Relaxed structures: R-3m LiCoO2(10-14) on Amm2 BaTiO3(100)

2 cells of LiCoO2(10-14) on 2 of BaTiO3(100), with [1-210] along [010]; the film is strained by +1.1% and +0.8% in the plane and −0.5% along its normal. The learned potential PET-MAD placed the film on the substrate, for up to three pairs of terminations. DFT then relaxed up to 6 Å on each side of the interface, with the rest of the substrate held and the rest of the film rigid, and the same atoms of each slab alone.

The interface (10 Ba, 18 Co, 18 Li, 66 O and 10 Ti atoms), relaxed in r2SCAN+rVV10:
122
Lattice="-4.0028 4.0134 0 -4.024 -4.0134 0 0 0 50.4" pbc="T T F"
O -5.97 -1.949 7.364
O -1.956 -1.949 7.364
Ba -8.022 -0.003 7.411
Ba -4.009 -0.003 7.411
O -3.953 -1.967 9.27
O -5.979 0.068 9.27
O -1.966 0.068 9.27
Ti -6.043 1.973 9.256
O -3.942 2.046 9.27
Ti -2.029 1.973 9.256
O -5.971 -1.951 11.299
O -1.958 -1.951 11.299
Ba -8.021 0.003 11.307
Ba -4.007 0.003 11.307
O -3.937 -1.958 13.269
Ti -2.053 -2.048 13.269
O -5.971 0.081 13.269
O -1.958 0.081 13.269
Ti -2.043 1.965 13.269
O -3.927 2.055 13.269
Ba -4.019 -4.008 15.255
O -5.97 -1.952 15.255
O -1.957 -1.952 15.255
Ba -4.008 0.005 15.255
O -3.937 -1.958 17.24
Ti -2.053 -2.048 17.24
O -5.971 0.081 17.24
O -1.958 0.081 17.24
Ti -2.043 1.965 17.24
O -3.927 2.055 17.24
Ba -4.019 -4.008 19.226
O -5.97 -1.952 19.226
O -1.957 -1.952 19.226
Ba -4.008 0.005 19.226
Ti -2.067 -2.061 21.203
O -3.925 -1.951 21.208
O -5.965 0.094 21.208
O -1.951 0.097 21.217
Ti -2.055 1.953 21.198
O -3.912 2.063 21.217
Ba -4.006 -3.995 23.247
O -1.962 -1.956 23.193
O -5.955 -1.936 23.198
Ba -4.011 0.003 23.246
Ti -2.016 -2.011 25.137
O -1.941 0.097 25.139
Ti -2.078 1.931 25.109
O -3.913 2.074 25.139
O -3.922 -1.931 25.193
O -5.946 0.099 25.194
O -2.002 -1.994 27.116
Co -3.927 -1.906 27.136
O -5.858 -1.837 27.148
Co -5.922 0.094 27.137
O -4.036 -0.02 27.221
Li -1.992 0.034 27.184
Li -3.977 2.028 27.184
O -3.844 -3.831 27.262
O -4.016 -1.996 29.041
O -6.013 0.006 29.041
Co -3.915 -3.902 29.127
Co -5.928 -1.907 29.124
Li -1.911 -1.901 29.148
Li -3.92 0.097 29.13
O -1.807 0.197 29.209
O -3.814 2.209 29.209
O -5.992 -1.97 31.012
O -3.993 -3.978 31.056
Li -3.895 -1.888 31.107
Li -5.904 0.126 31.108
Co -1.884 0.125 31.109
Co -3.887 2.133 31.109
O -1.799 -1.791 31.181
O -3.802 0.214 31.18
O -1.961 0.052 33.017
O -3.962 2.059 33.017
Li -3.887 -3.874 33.085
Li -5.888 -1.868 33.085
Co -1.876 -1.868 33.085
Co -3.877 0.139 33.085
O -3.792 -1.781 33.154
O -5.793 0.226 33.154
O -1.954 -1.942 34.995
O -3.955 0.065 34.995
Co -3.87 -1.855 35.064
O -5.786 -1.769 35.133
O -7.787 0.238 35.133
Co -5.872 0.151 35.064
Li -1.857 0.151 35.064
Li -3.859 2.158 35.064
Co -3.863 -3.85 37.043
O -3.948 -1.93 36.974
Co -5.865 -1.843 37.043
Li -1.85 -1.843 37.042
O -5.95 0.077 36.974
Li -3.852 0.164 37.042
O -1.755 0.25 37.112
O -3.756 2.257 37.112
O -3.941 -3.924 38.953
O -5.942 -1.917 38.953
Li -3.845 -1.831 39.021
Li -5.846 0.176 39.021
Co -1.834 0.176 39.022
Co -3.835 2.183 39.022
O -3.749 0.263 39.091
O -5.75 2.269 39.091
O -1.907 0.101 40.929
O -3.909 2.108 40.929
Li -3.868 -3.855 41.04
Li -5.869 -1.848 41.04
Co -1.817 -1.81 41.014
Co -3.818 0.197 41.014
O -3.722 -1.709 41.11
O -5.724 0.298 41.11
O -1.896 -1.888 42.928
Co -3.832 -1.815 42.931
O -3.897 0.118 42.928
Co -5.833 0.191 42.931
O -3.707 -3.694 43.027
O -5.708 -1.688 43.027
Li -1.75 0.254 43.031
Li -3.752 2.26 43.031

The strained slab of R-3m LiCoO2(10-14) alone (18 Co, 18 Li and 36 O atoms), relaxed in r2SCAN+rVV10:
72
Lattice="-4.0028 4.0134 0 -4.024 -4.0134 0 0 0 30.24" pbc="T T F"
O -2.017 -2.006 7.162
O -4.018 0.001 7.162
Li -1.948 0.065 7.182
Li -3.95 2.072 7.182
O -3.821 -3.805 7.274
Co -3.889 -1.871 7.26
O -5.822 -1.798 7.274
Co -5.89 0.136 7.26
O -4.002 -1.984 9.091
O -6.003 0.023 9.091
Co -3.906 -3.89 9.176
Co -5.907 -1.883 9.176
Li -1.866 -1.855 9.15
Li -3.868 0.151 9.15
O -1.794 0.218 9.258
O -3.795 2.225 9.258
O -3.978 -3.962 11.095
O -5.98 -1.955 11.095
Li -3.886 -1.869 11.18
O -1.789 -1.778 11.229
Li -5.888 0.137 11.18
Co -1.872 0.141 11.161
O -3.79 0.229 11.229
Co -3.873 2.147 11.161
Li -3.875 -3.86 13.138
Li -5.876 -1.853 13.138
Co -1.864 -1.853 13.138
O -1.949 0.067 13.07
Co -3.865 0.153 13.138
O -3.95 2.074 13.07
O -3.779 -1.767 13.207
O -5.781 0.24 13.207
O -1.942 -1.927 15.049
O -3.943 0.079 15.049
Co -3.858 -1.841 15.117
Co -5.859 0.166 15.117
Li -1.845 0.166 15.117
Li -3.846 2.173 15.117
O -3.772 -3.761 15.186
O -5.774 -1.754 15.186
O -3.936 -1.915 17.028
O -5.937 0.092 17.028
Co -3.851 -3.835 17.096
Co -5.852 -1.828 17.096
Li -1.838 -1.828 17.096
Li -3.839 0.178 17.096
O -1.742 0.265 17.165
O -3.744 2.272 17.165
O -3.929 -3.909 19.006
O -5.93 -1.903 19.006
Li -3.832 -1.816 19.075
O -1.735 -1.729 19.144
Li -5.833 0.191 19.075
Co -1.821 0.191 19.075
O -3.737 0.277 19.144
Co -3.823 2.197 19.075
O -1.895 0.116 20.982
O -3.897 2.122 20.982
Li -3.855 -3.84 21.093
Li -5.856 -1.834 21.093
Co -1.804 -1.795 21.067
Co -3.806 0.212 21.067
O -3.71 -1.694 21.163
O -5.711 0.313 21.163
O -1.883 -1.874 22.981
Co -3.819 -1.801 22.984
O -3.885 0.133 22.981
Co -5.821 0.206 22.984
O -3.694 -3.68 23.08
O -5.696 -1.673 23.08
Li -1.738 0.268 23.084
Li -3.739 2.275 23.084
